Relaxed structures: Pm-3m RuAl(110) on Cmc21 Rb2Se3(110)

8 cells of RuAl(110) on 2 of Rb2Se3(110), with [1-13] along [1-1-2]; the film is strained by +4.7% and +0.1% in the plane and −1.6% along its normal. The learned potential PET-MAD placed the film on the substrate, for up to three pairs of terminations. DFT then relaxed up to 6 Å on each side of the interface, with the rest of the substrate held and the rest of the film rigid, and the same atoms of each slab alone.

The interface (48 Al, 32 Rb, 48 Ru and 48 Se atoms), relaxed in r2SCAN+rVV10:
176
Lattice="6.6706 7.8804 0 -6.6706 7.8804 0 0 0 50.4" pbc="T T F"
Se -4.633 8.834 6.596
Se 2.038 8.834 6.596
Rb -1.31 8.032 6.752
Rb 5.361 8.032 6.752
Se 0.811 2.461 7.947
Se 0.811 10.342 7.947
Rb -4.918 6.047 8.7
Rb 1.753 6.047 8.7
Se -1.543 5.167 8.77
Se -1.543 13.047 8.77
Se 0.154 1.2 9.859
Se 0.154 9.08 9.859
Rb -3.133 10.079 9.879
Rb 3.538 10.079 9.879
Se -2.14 6.537 10.636
Se 4.53 6.537 10.636
Se -3.68 5.165 11.859
Se 2.99 5.165 11.859
Rb -0.316 3.94 11.981
Rb -0.316 11.821 11.981
Rb -5.621 7.881 12.967
Rb 1.05 7.88 12.967
Se -2.256 9.105 13.089
Se 4.414 9.105 13.089
Se -3.78 10.496 14.296
Se 2.891 10.496 14.296
Rb -2.778 6.161 15.018
Rb 3.892 6.161 15.018
Se 0.61 5.165 15.157
Se 0.61 13.045 15.157
Se -4.445 9.105 16.122
Se 2.225 9.105 16.122
Rb -1.057 2.221 16.261
Rb -1.057 10.101 16.261
Se -0.056 6.556 16.983
Se -0.056 14.437 16.983
Se -1.579 5.165 18.19
Se -1.579 13.045 18.19
Rb 1.785 3.94 18.312
Rb 1.785 11.821 18.312
Rb -3.519 7.881 19.298
Rb 3.151 7.88 19.298
Se -0.155 1.224 19.42
Se -0.155 9.105 19.42
Se -1.679 2.616 20.627
Se -1.679 10.496 20.627
Rb -0.677 6.161 21.349
Rb -0.677 14.042 21.349
Se -3.96 5.165 21.488
Se 2.711 5.165 21.488
Se -2.344 9.105 22.453
Se 4.327 9.105 22.453
Rb 1.044 2.221 22.592
Rb 1.044 10.101 22.592
Se -4.625 6.556 23.314
Se 2.045 6.556 23.314
Se 0.522 5.165 24.521
Se 0.522 13.045 24.521
Rb -2.784 3.94 24.643
Rb -2.784 11.821 24.643
Rb -1.418 7.881 25.629
Rb 5.252 7.88 25.629
Se -4.724 9.105 25.751
Se 1.946 9.105 25.751
Se 0.417 2.665 26.852
Se 0.443 10.487 26.999
Rb 1.335 6.106 27.542
Rb 1.03 14.111 27.665
Se 4.43 5.258 27.866
Se -0.26 1.341 28.712
Se -0.216 8.992 28.738
Rb -3.464 9.792 28.911
Se -2.659 6.205 29.149
Rb 3.174 8.652 29.313
Rb -0.246 4.202 30.293
Rb -0.319 12.029 30.292
Se -2.477 6.651 31.613
Se 5.807 7.823 31.665
Se 3.301 11.236 31.672
Se 2.86 3.802 31.779
Ru -3.587 5.223 33.301
Ru -0.056 1.315 33.453
Ru 0.799 4.209 33.51
Ru -2.673 8.122 33.504
Ru 2.232 10.054 33.479
Ru -1.845 11.197 33.512
Ru -0.934 14.11 33.473
Al -1.686 3.277 33.556
Al 3.209 5.395 33.601
Al -0.786 6.199 33.57
Al -5.141 7.2 33.623
Ru 1.539 7.333 33.561
Al 4.002 8.213 33.557
Al -0.242 9.238 33.578
Al -4.278 10.044 33.583
Al 0.623 12.113 33.648
Ru -1.412 4.758 35.531
Ru 4.469 9.683 35.532
Al 2.778 11.622 35.542
Al 0.297 2.816 35.612
Ru 2.791 3.773 35.588
Al 1.119 5.736 35.585
Al -3.066 6.698 35.569
Ru 3.651 6.742 35.611
Ru -0.579 7.7 35.589
Al 6.133 7.707 35.555
Ru -4.721 8.681 35.623
Al -2.212 9.699 35.584
Ru 0.282 10.638 35.632
Al -1.396 12.598 35.613
Ru 1.126 13.6 35.596
Al 1.936 8.668 35.658
Ru -0.144 1.296 37.64
Al -1.791 3.276 37.634
Ru -3.461 5.231 37.64
Al -0.975 6.215 37.645
Ru -2.634 8.19 37.647
Ru 2.384 10.177 37.65
Ru -0.97 14.112 37.644
Ru 0.703 4.263 37.655
Al 3.201 5.241 37.654
Al -5.138 7.202 37.663
Ru 1.528 7.199 37.669
Al 4.04 8.208 37.654
Al -0.139 9.167 37.67
Al -4.306 10.171 37.658
Ru -1.814 11.147 37.664
Al 0.702 12.138 37.668
Al 0.282 2.775 39.714
Ru 2.784 3.761 39.732
Ru -1.386 4.747 39.732
Al 1.116 5.731 39.714
Al -3.053 6.716 39.714
Ru 3.617 6.717 39.732
Ru -0.552 7.702 39.732
Al 6.119 7.701 39.714
Ru -4.721 8.687 39.732
Al 1.95 8.686 39.714
Al -2.219 9.671 39.714
Ru 4.451 9.672 39.732
Ru 0.282 10.657 39.732
Al 2.784 11.641 39.714
Al -1.385 12.626 39.714
Ru 1.116 13.612 39.732
Ru -0.134 1.298 41.764
Al -1.802 3.268 41.799
Ru 0.7 4.253 41.764
Ru -3.47 5.238 41.764
Al 3.201 5.239 41.799
Al -0.968 6.223 41.799
Al -5.137 7.209 41.799
Ru 1.533 7.208 41.764
Ru -2.636 8.193 41.764
Al 4.035 8.194 41.799
Al -0.134 9.179 41.799
Al -4.303 10.164 41.799
Ru 2.367 10.163 41.764
Ru -1.802 11.148 41.764
Al 0.7 12.134 41.799
Ru -0.968 14.103 41.764
Al 0.285 2.776 43.794
Ru 2.786 3.761 43.822
Ru -1.383 4.746 43.822
Al 1.119 5.731 43.794
Al -3.05 6.717 43.794
Ru 3.62 6.716 43.822
Ru -0.55 7.701 43.822
Al 6.122 7.702 43.794
Ru -4.719 8.686 43.822
Al 1.953 8.687 43.794
Al -2.216 9.672 43.794
Ru 4.453 9.671 43.822
Ru 0.284 10.656 43.822
Al 2.786 11.642 43.794
Al -1.383 12.627 43.794
Ru 1.118 13.612 43.822

The strained slab of Pm-3m RuAl(110) alone (48 Al and 48 Ru atoms), relaxed in r2SCAN+rVV10:
96
Lattice="6.6706 7.8804 0 -6.6706 7.8804 0 0 0 24" pbc="T T F"
Ru -0.134 1.289 6.841
Ru 0.7 4.245 6.841
Ru -3.469 5.23 6.841
Ru 1.533 7.2 6.841
Ru -2.636 8.185 6.841
Ru 2.367 10.156 6.841
Ru -1.801 11.141 6.841
Ru -0.968 14.096 6.841
Al -1.802 3.26 6.873
Al 3.201 5.231 6.873
Al -0.968 6.216 6.873
Al -5.136 7.2 6.873
Al 4.034 8.186 6.873
Al -0.135 9.17 6.873
Al -4.303 10.156 6.873
Al 0.7 12.127 6.873
Al 0.282 2.768 8.884
Ru 2.783 3.753 8.915
Ru -1.386 4.738 8.915
Al 1.116 5.723 8.885
Al -3.053 6.708 8.885
Ru 3.617 6.708 8.915
Ru -0.552 7.693 8.915
Al 6.119 7.693 8.885
Ru -4.721 8.678 8.915
Al 1.949 8.678 8.885
Al -2.22 9.663 8.884
Ru 4.451 9.663 8.915
Ru 0.282 10.648 8.914
Al 2.783 11.633 8.885
Al -1.386 12.618 8.885
Ru 1.115 13.603 8.915
Ru -0.135 1.29 10.956
Al -1.803 3.26 10.965
Ru 0.699 4.245 10.956
Ru -3.47 5.23 10.956
Al 3.2 5.23 10.965
Al -0.969 6.215 10.965
Al -5.138 7.2 10.965
Ru 1.532 7.2 10.956
Ru -2.636 8.185 10.956
Al 4.034 8.185 10.965
Al -0.134 9.171 10.965
Al -4.304 10.156 10.965
Ru 2.367 10.155 10.956
Ru -1.803 11.14 10.956
Al 0.699 12.125 10.965
Ru -0.969 14.095 10.956
Al 0.281 2.767 13.021
Ru 2.783 3.753 13.039
Ru -1.386 4.738 13.039
Al 1.115 5.722 13.021
Al -3.054 6.707 13.021
Ru 3.616 6.708 13.039
Ru -0.553 7.693 13.039
Al 6.118 7.692 13.021
Ru -4.722 8.678 13.039
Al 1.949 8.677 13.021
Al -2.22 9.662 13.021
Ru 4.45 9.663 13.039
Ru 0.281 10.648 13.039
Al 2.783 11.632 13.021
Al -1.386 12.617 13.021
Ru 1.115 13.603 13.039
Ru -0.135 1.289 15.071
Al -1.802 3.26 15.106
Ru 0.699 4.244 15.071
Ru -3.47 5.229 15.071
Al 3.2 5.23 15.106
Al -0.969 6.215 15.106
Al -5.138 7.2 15.106
Ru 1.532 7.199 15.071
Ru -2.637 8.184 15.071
Al 4.034 8.185 15.106
Al -0.135 9.17 15.106
Al -4.304 10.155 15.106
Ru 2.366 10.154 15.071
Ru -1.803 11.139 15.071
Al 0.699 12.125 15.106
Ru -0.969 14.095 15.071
Al 0.284 2.768 17.1
Ru 2.785 3.752 17.128
Ru -1.384 4.737 17.128
Al 1.118 5.723 17.1
Al -3.051 6.708 17.1
Ru 3.619 6.707 17.128
Ru -0.55 7.693 17.128
Al 6.121 7.693 17.1
Ru -4.72 8.678 17.128
Al 1.952 8.678 17.1
Al -2.217 9.663 17.1
Ru 4.452 9.663 17.128
Ru 0.283 10.648 17.128
Al 2.785 11.633 17.1
Al -1.384 12.618 17.1
Ru 1.117 13.603 17.128
